Relaxed structures: Cmcm TiSi2(010) on Pnma BiCuS2(100)

9 cells of TiSi2(010) on 2 of BiCuS2(100), with [201] along [010]; the film is strained by +2.1% and −2.9% in the plane and +0.6% along its normal. The learned potential PET-MAD placed the film on the substrate, for up to three pairs of terminations. DFT then relaxed up to 6 Å on each side of the interface, with the rest of the substrate held and the rest of the film rigid, and the same atoms of each slab alone.

The interface (32 Bi, 32 Cu, 64 S, 72 Si and 36 Ti atoms), relaxed in r2SCAN+rVV10:
236
Lattice="-7.7835 0 0 -3.8918 -14.3842 0 0 0 50.4" pbc="T T F"
S -4.862 -2.696 6.802
S -0.971 -2.696 6.802
Bi -8.846 -7.991 7.204
Bi -4.954 -7.991 7.204
S -6.813 -6.044 7.534
S -2.921 -6.044 7.534
Bi -6.811 -1.061 7.503
Bi -2.92 -1.061 7.503
Cu -8.794 -4.564 7.994
Cu -4.902 -4.564 7.994
S -8.749 -12.819 8.386
S -4.858 -12.819 8.386
Cu -10.692 -11.657 8.416
Cu -6.8 -11.657 8.416
S -6.838 -9.457 8.495
S -2.946 -9.457 8.495
S -6.804 -1.455 10.051
S -2.912 -1.455 10.051
S -8.755 -4.617 10.221
S -4.863 -4.617 10.221
Bi -6.812 -6.36 10.67
Bi -2.921 -6.36 10.67
Cu -6.808 -9.674 10.771
Cu -2.917 -9.674 10.771
Bi -8.753 -13.505 10.858
Bi -4.862 -13.505 10.858
Cu -4.858 -2.434 10.856
Cu -0.966 -2.434 10.856
S -8.757 -8.658 11.518
S -4.865 -8.658 11.518
S -10.7 -11.811 11.603
S -6.809 -11.811 11.603
S -4.865 -2.588 13.122
S -0.973 -2.588 13.122
S -6.811 -5.77 13.223
S -2.919 -5.77 13.223
Bi -6.811 -0.89 13.799
Bi -2.919 -0.89 13.799
Cu -10.702 -11.911 13.889
Cu -6.811 -11.911 13.889
Cu -8.756 -4.719 13.936
Cu -4.865 -4.719 13.936
Bi -8.756 -8.082 14.027
Bi -4.865 -8.082 14.027
S -8.756 -12.962 14.603
S -4.865 -12.962 14.603
S -6.811 -9.78 14.703
S -2.919 -9.78 14.703
S -8.756 -4.604 16.212
S -4.865 -4.604 16.212
S -6.811 -1.422 16.312
S -2.919 -1.422 16.312
Bi -6.811 -6.302 16.888
Bi -2.919 -6.302 16.888
Cu -6.811 -9.665 16.979
Cu -2.919 -9.665 16.979
Cu -4.865 -2.473 17.026
Cu -0.973 -2.473 17.026
Bi -8.756 -13.495 17.116
Bi -4.865 -13.495 17.116
S -8.756 -8.614 17.692
S -4.865 -8.614 17.692
S -10.702 -11.797 17.792
S -6.811 -11.797 17.792
S -4.865 -2.588 19.301
S -0.973 -2.588 19.301
S -6.811 -5.77 19.401
S -2.919 -5.77 19.401
Bi -6.811 -0.89 19.977
Bi -2.919 -0.89 19.977
Cu -10.702 -11.911 20.068
Cu -6.811 -11.911 20.068
Cu -8.756 -4.719 20.115
Cu -4.865 -4.719 20.115
Bi -8.756 -8.082 20.206
Bi -4.865 -8.082 20.206
S -8.756 -12.962 20.782
S -4.865 -12.962 20.782
S -6.811 -9.78 20.882
S -2.919 -9.78 20.882
S -8.756 -4.604 22.39
S -4.865 -4.604 22.39
S -6.811 -1.422 22.491
S -2.919 -1.422 22.491
Bi -6.811 -6.302 23.067
Bi -2.919 -6.302 23.067
Cu -6.811 -9.665 23.157
Cu -2.919 -9.665 23.157
Cu -4.865 -2.473 23.204
Cu -0.973 -2.473 23.204
Bi -8.756 -13.495 23.295
Bi -4.865 -13.495 23.295
S -8.756 -8.614 23.871
S -4.865 -8.614 23.871
S -10.702 -11.797 23.971
S -6.811 -11.797 23.971
S -0.884 -2.591 25.445
S -4.683 -2.606 25.513
S -6.832 -5.817 25.619
S -2.875 -5.815 25.62
Cu -4.865 -4.788 25.765
Bi -6.632 -0.941 25.9
Cu -6.749 -12.025 26.236
Cu -10.58 -11.929 26.216
Bi -2.678 -0.777 26.246
Cu -8.747 -4.683 26.287
Bi -8.782 -8.131 26.45
Bi -4.9 -8.122 26.418
S -8.718 -13.101 26.84
S -4.74 -12.979 26.894
S -6.843 -9.875 27.052
S -2.933 -9.857 27.089
S -6.826 -1.474 28.449
S -8.817 -4.551 28.55
Bi -1.403 -0.027 29.074
Cu -6.806 -9.979 29.345
Cu -3.068 -9.834 29.362
Bi -7.051 -6.411 29.446
Bi -9.11 -13.617 29.454
Bi -2.445 -6.581 29.585
S -6.842 -12.182 29.828
S -4.988 -8.7 29.83
Cu -8.027 -2.996 29.902
Cu -5.533 -2.537 30.031
S -5.024 -4.732 30.131
S -11.002 -11.991 30.24
S -3.391 -1.771 30.228
S -8.833 -9.282 30.309
Si -7.186 -1.703 31.7
Ti -8.372 -7.33 32.001
Ti -6.509 -4.173 32.013
Ti -1.882 -2.405 32.042
Ti -3.882 -13.586 32.087
Ti -6.952 -12.043 32.145
Ti -9.997 -10.465 32.054
Ti -5.287 -8.879 32.078
Ti -3.623 -5.638 32.082
Ti -4.747 -0.89 32.129
Si -8.978 -4.83 32.454
Si -4.633 -11.236 32.749
Si -2.954 -8.049 32.695
Si -5.962 -6.527 32.723
Si -2.355 -0.024 32.749
Si -9.284 -12.882 32.755
Si -7.613 -9.665 32.752
Si -4.19 -3.274 32.785
Si -7.992 -3.139 33.937
Si -1.996 -6.415 34.121
Si -6.377 -0.201 34.064
Si -3.276 -1.656 34.246
Si -5.441 -12.844 34.307
Si -8.475 -11.255 34.296
Si -3.735 -9.655 34.261
Si -6.779 -8.05 34.305
Si -5.031 -4.894 34.254
Ti -7.849 -13.664 34.888
Ti -10.845 -12.065 34.88
Ti -6.105 -10.444 34.913
Ti -9.148 -8.845 34.875
Ti -4.374 -7.265 34.891
Ti -7.423 -5.628 34.858
Ti -2.612 -4.048 34.867
Ti -5.664 -2.489 34.914
Ti -0.925 -0.852 34.918
Si -3.936 -13.66 36.847
Si -8.269 -7.243 36.841
Si -3.503 -5.652 36.838
Si -6.541 -4.055 36.838
Si -1.772 -2.464 36.838
Si -4.814 -0.869 36.843
Si -9.352 -12.861 36.894
Si -6.974 -12.058 36.858
Si -4.586 -11.256 36.899
Si -10.002 -10.456 36.85
Si -7.626 -9.649 36.906
Si -5.241 -8.851 36.856
Si -2.858 -8.049 36.894
Si -5.893 -6.449 36.885
Si -8.912 -4.847 36.874
Si -4.154 -3.262 36.885
Si -7.181 -1.668 36.89
Si -2.422 -0.07 36.896
Ti -5.456 -12.849 38.846
Ti -8.482 -11.251 38.846
Ti -3.726 -9.652 38.846
Ti -6.753 -8.054 38.846
Ti -1.996 -6.456 38.846
Ti -5.023 -4.858 38.846
Ti -8.05 -3.259 38.846
Ti -3.293 -1.661 38.846
Ti -6.32 -0.063 38.846
Si -7.832 -13.647 39.487
Si -10.859 -12.049 39.487
Si -6.103 -10.451 39.487
Si -9.13 -8.852 39.487
Si -4.373 -7.254 39.487
Si -7.4 -5.656 39.487
Si -2.643 -4.058 39.487
Si -5.67 -2.459 39.487
Si -0.914 -0.861 39.487
Si -3.942 -13.648 41.06
Si -6.969 -12.049 41.06
Si -9.996 -10.451 41.06
Si -5.239 -8.853 41.06
Si -8.266 -7.255 41.06
Si -3.509 -5.656 41.06
Si -6.536 -4.058 41.06
Si -1.78 -2.46 41.06
Si -4.807 -0.862 41.06
Ti -9.347 -12.85 41.603
Ti -4.59 -11.252 41.603
Ti -7.617 -9.653 41.603
Ti -2.861 -8.055 41.603
Ti -5.888 -6.457 41.603
Ti -8.915 -4.859 41.603
Ti -4.158 -3.26 41.603
Ti -7.185 -1.662 41.603
Ti -2.428 -0.064 41.603
Si -7.833 -13.647 43.643
Si -5.45 -12.847 43.614
Si -10.86 -12.049 43.643
Si -8.477 -11.249 43.614
Si -6.103 -10.45 43.643
Si -3.721 -9.65 43.614
Si -9.13 -8.852 43.643
Si -6.748 -8.052 43.614
Si -4.373 -7.254 43.643
Si -1.991 -6.454 43.614
Si -7.4 -5.655 43.643
Si -5.018 -4.856 43.614
Si -2.644 -4.057 43.643
Si -8.045 -3.257 43.614
Si -5.671 -2.459 43.643
Si -3.288 -1.659 43.614
Si -0.914 -0.861 43.643
Si -6.315 -0.061 43.614

The strained slab of Cmcm TiSi2(010) alone (72 Si and 36 Ti atoms), relaxed in r2SCAN+rVV10:
108
Lattice="-7.7835 0 0 -3.8918 -14.3842 0 0 0 25.6" pbc="T T F"
Ti -3.931 -13.66 7.077
Ti -6.958 -12.062 7.077
Ti -9.985 -10.464 7.077
Ti -5.228 -8.866 7.077
Ti -8.255 -7.267 7.077
Ti -3.499 -5.669 7.077
Ti -6.526 -4.071 7.077
Ti -1.769 -2.473 7.077
Ti -4.796 -0.874 7.077
Si -9.336 -12.861 7.337
Si -4.58 -11.263 7.337
Si -7.607 -9.665 7.337
Si -2.85 -8.066 7.337
Si -5.877 -6.468 7.337
Si -8.904 -4.87 7.337
Si -4.147 -3.272 7.337
Si -7.174 -1.673 7.337
Si -2.418 -0.075 7.337
Si -5.444 -12.861 9.027
Si -8.471 -11.263 9.027
Si -3.715 -9.665 9.027
Si -6.742 -8.066 9.027
Si -1.985 -6.468 9.027
Si -5.012 -4.87 9.027
Si -8.039 -3.272 9.027
Si -3.282 -1.673 9.027
Si -6.309 -0.075 9.027
Ti -7.823 -13.66 9.729
Ti -10.85 -12.062 9.729
Ti -6.093 -10.463 9.729
Ti -9.12 -8.865 9.729
Ti -4.363 -7.267 9.729
Ti -7.39 -5.669 9.729
Ti -2.634 -4.071 9.729
Ti -5.661 -2.472 9.729
Ti -0.904 -0.874 9.729
Si -3.931 -13.659 11.68
Si -9.336 -12.86 11.729
Si -6.958 -12.061 11.68
Si -4.58 -11.262 11.729
Si -9.985 -10.463 11.68
Si -7.607 -9.664 11.729
Si -5.229 -8.865 11.68
Si -2.85 -8.065 11.729
Si -8.256 -7.266 11.68
Si -5.877 -6.467 11.729
Si -3.499 -5.668 11.68
Si -8.904 -4.869 11.729
Si -6.526 -4.07 11.68
Si -4.147 -3.271 11.729
Si -1.769 -2.472 11.68
Si -7.174 -1.673 11.729
Si -4.796 -0.874 11.68
Si -2.418 -0.074 11.729
Ti -5.445 -12.86 13.686
Ti -8.472 -11.262 13.686
Ti -3.716 -9.664 13.686
Ti -6.742 -8.065 13.686
Ti -1.986 -6.467 13.686
Ti -5.013 -4.869 13.686
Ti -8.04 -3.271 13.686
Ti -3.283 -1.672 13.686
Ti -6.31 -0.074 13.686
Si -7.822 -13.658 14.328
Si -10.849 -12.06 14.328
Si -6.092 -10.462 14.328
Si -9.119 -8.864 14.328
Si -4.363 -7.265 14.328
Si -7.389 -5.667 14.328
Si -2.633 -4.069 14.328
Si -5.66 -2.471 14.328
Si -0.903 -0.872 14.328
Si -3.931 -13.659 15.901
Si -6.958 -12.061 15.901
Si -9.985 -10.462 15.901
Si -5.229 -8.864 15.901
Si -8.256 -7.266 15.901
Si -3.499 -5.668 15.901
Si -6.526 -4.069 15.901
Si -1.769 -2.471 15.901
Si -4.796 -0.873 15.901
Ti -9.337 -12.861 16.444
Ti -4.58 -11.263 16.444
Ti -7.607 -9.665 16.444
Ti -2.85 -8.066 16.444
Ti -5.877 -6.468 16.444
Ti -8.904 -4.87 16.444
Ti -4.148 -3.272 16.444
Ti -7.175 -1.673 16.444
Ti -2.418 -0.075 16.444
Si -7.823 -13.658 18.483
Si -5.44 -12.858 18.454
Si -10.849 -12.06 18.483
Si -8.467 -11.26 18.454
Si -6.093 -10.461 18.483
Si -3.711 -9.661 18.454
Si -9.12 -8.863 18.483
Si -6.737 -8.063 18.454
Si -4.363 -7.265 18.483
Si -1.981 -6.465 18.454
Si -7.39 -5.667 18.483
Si -5.008 -4.867 18.454
Si -2.634 -4.069 18.483
Si -8.035 -3.268 18.454
Si -5.66 -2.47 18.483
Si -3.278 -1.67 18.454
Si -0.904 -0.872 18.483
Si -6.305 -0.072 18.454

The interface (32 Bi, 32 Cu, 64 S, 72 Si and 36 Ti atoms), relaxed in r2SCAN+rVV10:
236
Lattice="-7.7835 0 0 -3.8918 -14.3842 0 0 0 50.4" pbc="T T F"
S -4.862 -2.696 6.726
S -0.971 -2.696 6.726
Bi -8.846 -7.991 7.128
Bi -4.954 -7.991 7.128
Bi -6.811 -1.061 7.426
Bi -2.92 -1.061 7.426
S -6.813 -6.044 7.457
S -2.921 -6.044 7.457
Cu -8.794 -4.564 7.917
Cu -4.902 -4.564 7.917
S -8.749 -12.819 8.309
S -4.858 -12.819 8.309
Cu -10.692 -11.657 8.339
Cu -6.8 -11.657 8.339
S -6.838 -9.457 8.418
S -2.946 -9.457 8.418
S -6.804 -1.455 9.974
S -2.912 -1.455 9.974
S -8.755 -4.617 10.145
S -4.863 -4.617 10.145
Bi -6.812 -6.36 10.593
Bi -2.921 -6.36 10.593
Cu -6.808 -9.674 10.694
Cu -2.917 -9.674 10.694
Bi -8.753 -13.505 10.781
Bi -4.862 -13.505 10.781
Cu -4.858 -2.434 10.78
Cu -0.966 -2.434 10.78
S -8.757 -8.658 11.441
S -4.865 -8.658 11.441
S -10.7 -11.811 11.527
S -6.809 -11.811 11.527
S -4.865 -2.588 13.046
S -0.973 -2.588 13.046
S -6.811 -5.77 13.146
S -2.919 -5.77 13.146
Bi -6.811 -0.89 13.722
Bi -2.919 -0.89 13.722
Cu -10.702 -11.911 13.812
Cu -6.811 -11.911 13.812
Cu -8.756 -4.719 13.86
Cu -4.865 -4.719 13.86
Bi -8.756 -8.082 13.95
Bi -4.865 -8.082 13.95
S -8.756 -12.962 14.526
S -4.865 -12.962 14.526
S -6.811 -9.78 14.626
S -2.919 -9.78 14.626
S -8.756 -4.604 16.135
S -4.865 -4.604 16.135
S -6.811 -1.422 16.235
S -2.919 -1.422 16.235
Bi -6.811 -6.302 16.811
Bi -2.919 -6.302 16.811
Cu -6.811 -9.665 16.902
Cu -2.919 -9.665 16.902
Cu -4.865 -2.473 16.949
Cu -0.973 -2.473 16.949
Bi -8.756 -13.495 17.04
Bi -4.865 -13.495 17.04
S -8.756 -8.614 17.616
S -4.865 -8.614 17.616
S -10.702 -11.797 17.716
S -6.811 -11.797 17.716
S -4.865 -2.588 19.224
S -0.973 -2.588 19.224
S -6.811 -5.77 19.324
S -2.919 -5.77 19.324
Bi -6.811 -0.89 19.901
Bi -2.919 -0.89 19.901
Cu -10.702 -11.911 19.991
Cu -6.811 -11.911 19.991
Cu -8.756 -4.719 20.038
Cu -4.865 -4.719 20.038
Bi -8.756 -8.082 20.129
Bi -4.865 -8.082 20.129
S -8.756 -12.962 20.705
S -4.865 -12.962 20.705
S -6.811 -9.78 20.805
S -2.919 -9.78 20.805
S -8.756 -4.604 22.314
S -4.865 -4.604 22.314
S -6.811 -1.422 22.414
S -2.919 -1.422 22.414
Bi -6.811 -6.302 22.99
Bi -2.919 -6.302 22.99
Cu -6.811 -9.665 23.08
Cu -2.919 -9.665 23.08
Cu -4.865 -2.473 23.128
Cu -0.973 -2.473 23.128
Bi -8.756 -13.495 23.218
Bi -4.865 -13.495 23.218
S -8.756 -8.614 23.794
S -4.865 -8.614 23.794
S -10.702 -11.797 23.894
S -6.811 -11.797 23.894
S -4.77 -2.683 25.376
S -0.935 -2.703 25.394
S -2.882 -5.861 25.532
S -6.816 -5.814 25.55
Bi -2.815 -0.957 26.043
Cu -10.636 -11.981 26.146
Cu -6.797 -12.049 26.148
Bi -6.727 -1.069 26.052
Cu -4.838 -4.807 26.158
Bi -8.754 -8.123 26.344
Bi -4.878 -8.147 26.351
Cu -8.766 -4.769 26.354
S -4.798 -13.122 26.682
S -8.748 -13.152 26.78
S -6.831 -9.905 26.921
S -2.905 -9.857 26.974
S -4.622 -4.612 28.418
S -8.842 -4.522 28.631
S -6.724 -1.71 28.648
S -2.781 -1.426 28.662
Bi -4.787 -13.825 29.216
Cu -6.984 -9.996 29.225
Bi -8.785 -13.933 29.284
Cu -2.909 -9.569 29.273
Bi -2.858 -6.455 29.364
Bi -6.726 -5.964 29.405
S -6.804 -12.17 29.854
S -5.034 -8.946 29.912
S -8.646 -8.598 29.885
Cu -0.916 -2.474 29.88
S -10.527 -11.771 29.965
Cu -5.412 -3.346 30.074
Si -5.451 -7.523 31.65
Si -10.198 -8.972 31.668
Si -3.85 -4.233 31.746
Si -6.96 -2.646 31.656
Si -4.122 -12.158 31.779
Si -7.266 -10.63 31.796
Si -2.124 -1.085 31.779
Si -8.617 -5.818 32.016
Si -9.039 -13.844 32.215
Ti -6.609 -13.004 32.336
Ti -6.258 -5.077 32.317
Ti -3.161 -6.582 32.417
Ti -4.517 -1.863 32.394
Ti -9.629 -11.407 32.492
Ti -4.873 -9.816 32.461
Ti -7.899 -8.229 32.459
Ti -1.497 -3.414 32.451
Ti -7.529 -0.244 32.46
Si -5.353 -3.444 34.318
Si -5.112 -13.815 34.407
Si -10.509 -13.004 34.403
Si -8.105 -12.216 34.432
Si -5.737 -11.426 34.369
Si -3.355 -10.616 34.427
Si -8.757 -9.816 34.391
Si -6.39 -9.033 34.416
Si -4.019 -8.237 34.373
Si -9.431 -7.442 34.406
Si -7.057 -6.642 34.371
Si -4.702 -5.843 34.379
Si -2.318 -5.042 34.385
Si -7.724 -4.255 34.387
Si -2.973 -2.643 34.4
Si -0.591 -1.839 34.352
Si -5.994 -1.039 34.429
Si -3.596 -0.246 34.364
Ti -8.994 -13.834 36.4
Ti -4.249 -12.233 36.416
Ti -7.261 -10.632 36.424
Ti -2.511 -9.03 36.425
Ti -5.532 -7.428 36.41
Ti -8.568 -5.834 36.397
Ti -3.83 -4.238 36.386
Ti -6.841 -2.65 36.396
Ti -2.086 -1.041 36.398
Si -6.622 -13.029 37.017
Si -9.649 -11.431 37.017
Si -4.892 -9.833 37.017
Si -7.919 -8.235 37.017
Si -3.163 -6.636 37.017
Si -6.19 -5.038 37.017
Si -1.433 -3.44 37.017
Si -4.46 -1.841 37.017
Si -7.487 -0.243 37.017
Si -10.513 -13.03 38.566
Si -5.756 -11.432 38.566
Si -8.783 -9.834 38.566
Si -4.027 -8.235 38.566
Si -7.054 -6.637 38.566
Si -2.297 -5.039 38.566
Si -5.324 -3.441 38.566
Si -0.568 -1.842 38.566
Si -3.594 -0.244 38.566
Ti -5.105 -13.829 39.167
Ti -8.132 -12.231 39.167
Ti -3.375 -10.633 39.167
Ti -6.402 -9.035 39.167
Ti -9.429 -7.436 39.167
Ti -4.672 -5.838 39.167
Ti -7.699 -4.24 39.167
Ti -2.943 -2.642 39.167
Ti -5.969 -1.043 39.167
Si -8.995 -13.826 41.15
Si -4.238 -12.228 41.15
Si -7.265 -10.63 41.15
Si -2.509 -9.032 41.15
Si -5.536 -7.433 41.15
Si -8.563 -5.835 41.15
Si -3.806 -4.237 41.15
Si -6.833 -2.639 41.15
Si -2.076 -1.04 41.15
Si -6.617 -13.025 41.205
Si -9.644 -11.427 41.205
Si -4.887 -9.828 41.205
Si -7.914 -8.23 41.205
Si -3.158 -6.632 41.205
Si -6.184 -5.034 41.205
Si -1.428 -3.435 41.205
Si -4.455 -1.837 41.205
Si -7.482 -0.239 41.205
Ti -10.512 -13.029 43.141
Ti -5.756 -11.431 43.141
Ti -8.783 -9.833 43.141
Ti -4.026 -8.235 43.141
Ti -7.053 -6.636 43.141
Ti -2.296 -5.038 43.141
Ti -5.323 -3.44 43.141
Ti -0.567 -1.842 43.141
Ti -3.594 -0.243 43.141
Si -5.107 -13.829 43.75
Si -8.134 -12.231 43.75
Si -3.377 -10.633 43.75
Si -6.404 -9.035 43.75
Si -9.431 -7.436 43.75
Si -4.674 -5.838 43.75
Si -7.701 -4.24 43.75
Si -2.945 -2.642 43.75
Si -5.971 -1.044 43.75

The strained slab of Cmcm TiSi2(010) alone (72 Si and 36 Ti atoms), relaxed in r2SCAN+rVV10:
108
Lattice="-7.7835 0 0 -3.8918 -14.3842 0 0 0 25.6" pbc="T T F"
Si -8.938 -13.848 6.97
Si -4.181 -12.25 6.97
Si -7.208 -10.652 6.97
Si -2.451 -9.053 6.97
Si -5.478 -7.455 6.97
Si -8.505 -5.857 6.97
Si -3.749 -4.259 6.97
Si -6.776 -2.66 6.97
Si -2.019 -1.062 6.97
Ti -6.559 -13.049 7.445
Ti -9.586 -11.451 7.445
Ti -4.83 -9.852 7.445
Ti -7.857 -8.254 7.445
Ti -3.1 -6.656 7.445
Ti -6.127 -5.058 7.445
Ti -1.371 -3.46 7.445
Ti -4.397 -1.861 7.445
Ti -7.424 -0.263 7.445
Si -5.046 -13.848 9.432
Si -10.452 -13.049 9.389
Si -8.073 -12.25 9.432
Si -5.695 -11.45 9.389
Si -3.317 -10.652 9.432
Si -8.722 -9.852 9.389
Si -6.343 -9.053 9.432
Si -3.965 -8.254 9.389
Si -9.37 -7.455 9.432
Si -6.992 -6.656 9.389
Si -4.614 -5.857 9.432
Si -2.236 -5.058 9.389
Si -7.641 -4.258 9.432
Si -5.263 -3.459 9.389
Si -2.884 -2.66 9.432
Si -0.506 -1.861 9.389
Si -5.911 -1.062 9.432
Si -3.533 -0.263 9.389
Ti -8.938 -13.848 11.407
Ti -4.182 -12.249 11.407
Ti -7.209 -10.651 11.407
Ti -2.452 -9.053 11.407
Ti -5.479 -7.455 11.407
Ti -8.506 -5.857 11.407
Ti -3.749 -4.258 11.407
Ti -6.777 -2.66 11.407
Ti -2.02 -1.062 11.407
Si -6.561 -13.049 12.029
Si -9.588 -11.45 12.029
Si -4.831 -9.852 12.029
Si -7.858 -8.254 12.029
Si -3.101 -6.656 12.029
Si -6.128 -5.057 12.029
Si -1.372 -3.459 12.029
Si -4.399 -1.861 12.029
Si -7.425 -0.263 12.029
Si -10.451 -13.049 13.578
Si -5.695 -11.451 13.578
Si -8.722 -9.853 13.578
Si -3.965 -8.255 13.578
Si -6.992 -6.656 13.578
Si -2.236 -5.058 13.578
Si -5.263 -3.46 13.578
Si -0.506 -1.862 13.578
Si -3.533 -0.263 13.578
Ti -5.043 -13.849 14.18
Ti -8.07 -12.251 14.18
Ti -3.313 -10.652 14.18
Ti -6.34 -9.054 14.18
Ti -9.367 -7.456 14.18
Ti -4.611 -5.858 14.18
Ti -7.638 -4.259 14.18
Ti -2.881 -2.661 14.18
Ti -5.908 -1.063 14.18
Si -8.933 -13.846 16.162
Si -6.555 -13.044 16.217
Si -4.177 -12.247 16.162
Si -9.582 -11.446 16.217
Si -7.204 -10.649 16.162
Si -4.826 -9.848 16.217
Si -10.231 -9.051 16.162
Si -7.853 -8.249 16.217
Si -5.474 -7.453 16.162
Si -3.096 -6.651 16.217
Si -8.501 -5.854 16.162
Si -6.123 -5.053 16.217
Si -3.744 -4.256 16.162
Si -1.366 -3.455 16.217
Si -6.771 -2.658 16.162
Si -4.393 -1.856 16.217
Si -2.015 -1.06 16.162
Si -7.42 -0.258 16.217
Ti -10.451 -13.049 18.154
Ti -5.694 -11.451 18.154
Ti -8.721 -9.852 18.154
Ti -3.964 -8.254 18.154
Ti -6.991 -6.656 18.154
Ti -2.235 -5.058 18.154
Ti -5.262 -3.459 18.154
Ti -0.505 -1.861 18.154
Ti -3.532 -0.263 18.154
Si -5.045 -13.849 18.762
Si -8.072 -12.251 18.762
Si -3.316 -10.652 18.762
Si -6.343 -9.054 18.762
Si -9.369 -7.456 18.762
Si -4.613 -5.858 18.762
Si -7.64 -4.259 18.762
Si -2.883 -2.661 18.762
Si -5.91 -1.063 18.762
